Relaxed structures: MgAg2SnSe4

Biaxial strain was applied to MgAg2SnSe4 in the (100) plane. Positive strain is tensile. Indices refer to the conventional cell of the ordered crystal (I-42m). On the tetragonal axes of the simpler crystal in which Mg and Sn aren't told apart, (100) is of the type {110}. The atoms and the rest of the lattice relaxed, so that the only stress is the imposed one.

MgAg2SnSe4 (I-42m), relaxed in AM05 (VASP):
{"group": "I-42m", "cell": {"a": 5.962, "c": 12.175}, "sites": [["Ag", "4d", 0, 0.5, 0.25], ["Mg", "2a", 0, 0, 0], ["Se", "8i", 0.2469, 0.2469, 0.6239], ["Sn", "2b", 0, 0, 0.5]]}

MgAg2SnSe4 (I-42m), relaxed in rMS-RPBEl (VASP):
{"group": "I-42m", "cell": {"a": 6.006, "c": 12.453}, "sites": [["Ag", "4d", 0, 0.5, 0.25], ["Mg", "2a", 0, 0, 0], ["Se", "8i", 0.2461, 0.2461, 0.6222], ["Sn", "2b", 0, 0, 0.5]]}

MgAg2SnSe4 (I-42m), relaxed in HSEsol (our DFT code):
{"group": "I-42m", "cell": {"a": 5.907, "c": 12.213}, "sites": [["Ag", "4d", 0, 0.5, 0.25], ["Mg", "2a", 0, 0, 0], ["Se", "8i", 0.2459, 0.2459, 0.6215], ["Sn", "2b", 0, 0, 0.5]]}

MgAg2SnSe4 (I-42m), -0.5% biaxial strain in the (100) plane, relaxed in HSE06 (our DFT code):
{"group": "I222", "cell": {"a": 5.923, "b": 5.995, "c": 12.414}, "sites": [["Ag", "4j", 0, 0.5, 0.2508], ["Mg", "2a", 0, 0, 0], ["Se", "8k", 0.2465, 0.2453, 0.3803], ["Sn", "2c", 0, 0, 0.5]]}

MgAg2SnSe4 (I-42m), -0.5% biaxial strain in the (100) plane, relaxed in PBEsol (our DFT code):
{"group": "I222", "cell": {"a": 5.913, "b": 5.99, "c": 12.059}, "sites": [["Ag", "4j", 0, 0.5, 0.2514], ["Mg", "2a", 0, 0, 0], ["Se", "8k", 0.2484, 0.2464, 0.3755], ["Sn", "2c", 0, 0, 0.5]]}

MgAg2SnSe4 (I-42m), -0.5% biaxial strain in the (100) plane, relaxed in r2SCAN (our DFT code):
{"group": "I222", "cell": {"a": 5.91, "b": 5.985, "c": 12.372}, "sites": [["Ag", "4j", 0, 0.5, 0.2508], ["Mg", "2a", 0, 0, 0], ["Se", "8k", 0.2476, 0.2464, 0.3791], ["Sn", "2c", 0, 0, 0.5]]}

MgAg2SnSe4 (I-42m), -0.5% biaxial strain in the (100) plane, relaxed in AM05 (VASP):
{"group": "I222", "cell": {"a": 5.932, "b": 6.005, "c": 12.114}, "sites": [["Ag", "4j", 0, 0.5, 0.2511], ["Mg", "2a", 0, 0, 0], ["Se", "8k", 0.2477, 0.2461, 0.3759], ["Sn", "2c", 0, 0, 0.5]]}

MgAg2SnSe4 (I-42m), -0.5% biaxial strain in the (100) plane, relaxed in rMS-RPBEl (VASP):
{"group": "I222", "cell": {"a": 5.977, "b": 6.049, "c": 12.385}, "sites": [["Ag", "4j", 0, 0.5, 0.2503], ["Mg", "2a", 0, 0, 0], ["Se", "8k", 0.2463, 0.2459, 0.3776], ["Sn", "2c", 0, 0, 0.5]]}

MgAg2SnSe4 (I-42m), -0.5% biaxial strain in the (100) plane, relaxed in HSEsol (our DFT code):
{"group": "I222", "cell": {"a": 5.877, "b": 5.951, "c": 12.152}, "sites": [["Ag", "4j", 0, 0.5, 0.251], ["Mg", "2a", 0, 0, 0], ["Se", "8k", 0.2467, 0.2452, 0.3784], ["Sn", "2c", 0, 0, 0.5]]}

MgAg2SnSe4 (I-42m), +0.5% biaxial strain in the (100) plane, relaxed in HSE06 (our DFT code):
{"group": "I222", "cell": {"a": 5.909, "b": 5.983, "c": 12.539}, "sites": [["Ag", "4j", 0, 0.5, 0.2506], ["Mg", "2a", 0, 0, 0], ["Se", "8k", 0.2464, 0.2454, 0.6194], ["Sn", "2c", 0, 0, 0.5]]}

MgAg2SnSe4 (I-42m), +0.5% biaxial strain in the (100) plane, relaxed in PBEsol (our DFT code):
{"group": "I222", "cell": {"a": 5.896, "b": 5.973, "c": 12.18}, "sites": [["Ag", "4j", 0, 0.5, 0.2513], ["Mg", "2a", 0, 0, 0], ["Se", "8k", 0.2484, 0.2465, 0.6243], ["Sn", "2c", 0, 0, 0.5]]}

MgAg2SnSe4 (I-42m), +0.5% biaxial strain in the (100) plane, relaxed in r2SCAN (our DFT code):
{"group": "I222", "cell": {"a": 5.894, "b": 5.97, "c": 12.496}, "sites": [["Ag", "4j", 0, 0.5, 0.2507], ["Mg", "2a", 0, 0, 0], ["Se", "8k", 0.2475, 0.2464, 0.6206], ["Sn", "2c", 0, 0, 0.5]]}

MgAg2SnSe4 (I-42m), +0.5% biaxial strain in the (100) plane, relaxed in AM05 (VASP):
{"group": "I222", "cell": {"a": 5.917, "b": 5.992, "c": 12.236}, "sites": [["Ag", "4j", 0, 0.5, 0.251], ["Mg", "2a", 0, 0, 0], ["Se", "8k", 0.2476, 0.2461, 0.6238], ["Sn", "2c", 0, 0, 0.5]]}

MgAg2SnSe4 (I-42m), +0.5% biaxial strain in the (100) plane, relaxed in rMS-RPBEl (VASP):
{"group": "I222", "cell": {"a": 5.965, "b": 6.037, "c": 12.51}, "sites": [["Ag", "4j", 0, 0.5, 0.2505], ["Mg", "2a", 0, 0, 0], ["Se", "8k", 0.2464, 0.2457, 0.622], ["Sn", "2c", 0, 0, 0.5]]}

MgAg2SnSe4 (I-42m), +0.5% biaxial strain in the (100) plane, relaxed in HSEsol (our DFT code):
{"group": "I222", "cell": {"a": 5.862, "b": 5.936, "c": 12.274}, "sites": [["Ag", "4j", 0, 0.5, 0.2509], ["Mg", "2a", 0, 0, 0], ["Se", "8k", 0.2466, 0.2452, 0.6213], ["Sn", "2c", 0, 0, 0.5]]}

MgAg2SnSe4 (I-42m), +1% biaxial strain in the (100) plane, relaxed in HSE06 (our DFT code):
{"group": "I222", "cell": {"a": 5.865, "b": 6.012, "c": 12.601}, "sites": [["Ag", "4j", 0, 0.5, 0.2512], ["Mg", "2a", 0, 0, 0], ["Se", "8k", 0.2469, 0.2449, 0.6193], ["Sn", "2c", 0, 0, 0.5]]}

MgAg2SnSe4 (I-42m), +1% biaxial strain in the (100) plane, relaxed in PBEsol (our DFT code):
{"group": "I222", "cell": {"a": 5.848, "b": 6.002, "c": 12.241}, "sites": [["Ag", "4j", 0, 0.5, 0.2526], ["Mg", "2a", 0, 0, 0], ["Se", "8k", 0.2494, 0.2455, 0.6242], ["Sn", "2c", 0, 0, 0.5]]}

MgAg2SnSe4 (I-42m), +1% biaxial strain in the (100) plane, relaxed in r2SCAN (our DFT code):
{"group": "I222", "cell": {"a": 5.848, "b": 5.999, "c": 12.559}, "sites": [["Ag", "4j", 0, 0.5, 0.2513], ["Mg", "2a", 0, 0, 0], ["Se", "8k", 0.2481, 0.2459, 0.6205], ["Sn", "2c", 0, 0, 0.5]]}

MgAg2SnSe4 (I-42m), +1% biaxial strain in the (100) plane, relaxed in AM05 (VASP):
{"group": "I222", "cell": {"a": 5.872, "b": 6.021, "c": 12.297}, "sites": [["Ag", "4j", 0, 0.5, 0.2519], ["Mg", "2a", 0, 0, 0], ["Se", "8k", 0.2483, 0.2455, 0.6237], ["Sn", "2c", 0, 0, 0.5]]}

MgAg2SnSe4 (I-42m), +1% biaxial strain in the (100) plane, relaxed in rMS-RPBEl (VASP):
{"group": "I222", "cell": {"a": 5.923, "b": 6.067, "c": 12.572}, "sites": [["Ag", "4j", 0, 0.5, 0.2513], ["Mg", "2a", 0, 0, 0], ["Se", "8k", 0.247, 0.2451, 0.6219], ["Sn", "2c", 0, 0, 0.5]]}

MgAg2SnSe4 (I-42m), +1% biaxial strain in the (100) plane, relaxed in HSEsol (our DFT code):
{"group": "I222", "cell": {"a": 5.817, "b": 5.965, "c": 12.335}, "sites": [["Ag", "4j", 0, 0.5, 0.2516], ["Mg", "2a", 0, 0, 0], ["Se", "8k", 0.2472, 0.2447, 0.6212], ["Sn", "2c", 0, 0, 0.5]]}

MgAg2SnSe4 (I-42m), +1% biaxial strain in the (100) plane, other dimensions held, relaxed in HSE06 (our DFT code):
{"group": "I222", "cell": {"a": 5.953, "b": 6.012, "c": 12.601}, "sites": [["Ag", "4j", 0, 0.5, 0.2505], ["Mg", "2a", 0, 0, 0], ["Se", "8k", 0.2457, 0.2449, 0.6191], ["Sn", "2c", 0, 0, 0.5]]}

MgAg2SnSe4 (I-42m), +1% biaxial strain in the (100) plane, other dimensions held, relaxed in PBEsol (our DFT code):
{"group": "I222", "cell": {"a": 5.943, "b": 6.002, "c": 12.241}, "sites": [["Ag", "4j", 0, 0.5, 0.2508], ["Mg", "2a", 0, 0, 0], ["Se", "8k", 0.2474, 0.2462, 0.6242], ["Sn", "2c", 0, 0, 0.5]]}

MgAg2SnSe4 (I-42m), +1% biaxial strain in the (100) plane, other dimensions held, relaxed in r2SCAN (our DFT code):
{"group": "I222", "cell": {"a": 5.94, "b": 5.999, "c": 12.559}, "sites": [["Ag", "4j", 0, 0.5, 0.2505], ["Mg", "2a", 0, 0, 0], ["Se", "8k", 0.2468, 0.246, 0.6203], ["Sn", "2c", 0, 0, 0.5]]}

MgAg2SnSe4 (I-42m), +1% biaxial strain in the (100) plane, other dimensions held, relaxed in AM05 (VASP):
{"group": "I222", "cell": {"a": 5.962, "b": 6.021, "c": 12.297}, "sites": [["Ag", "4j", 0, 0.5, 0.2507], ["Mg", "2a", 0, 0, 0], ["Se", "8k", 0.2467, 0.2457, 0.6237], ["Sn", "2c", 0, 0, 0.5]]}

MgAg2SnSe4 (I-42m), +1% biaxial strain in the (100) plane, other dimensions held, relaxed in rMS-RPBEl (VASP):
{"group": "I222", "cell": {"a": 6.007, "b": 6.067, "c": 12.572}, "sites": [["Ag", "4j", 0, 0.5, 0.2505], ["Mg", "2a", 0, 0, 0], ["Se", "8k", 0.2459, 0.2451, 0.6217], ["Sn", "2c", 0, 0, 0.5]]}

MgAg2SnSe4 (I-42m), +1% biaxial strain in the (100) plane, other dimensions held, relaxed in HSEsol (our DFT code):
{"group": "I222", "cell": {"a": 5.906, "b": 5.965, "c": 12.335}, "sites": [["Ag", "4j", 0, 0.5, 0.2506], ["Mg", "2a", 0, 0, 0], ["Se", "8k", 0.2457, 0.2448, 0.6211], ["Sn", "2c", 0, 0, 0.5]]}
